Relaxed crystal structures

Al2CO (R-3m), relaxed in r2SCAN:
{"group": "R-3m", "cell": {"a": 3.063, "c": 29.256}, "sites": [["Al", "3a", 0, 0, 0], ["Al", "3b", 0, 0, 0.5], ["Al", "6c", 0, 0, 0.2374], ["C", "6c", 0, 0, 0.1225], ["O", "6c", 0, 0, 0.3019]]}
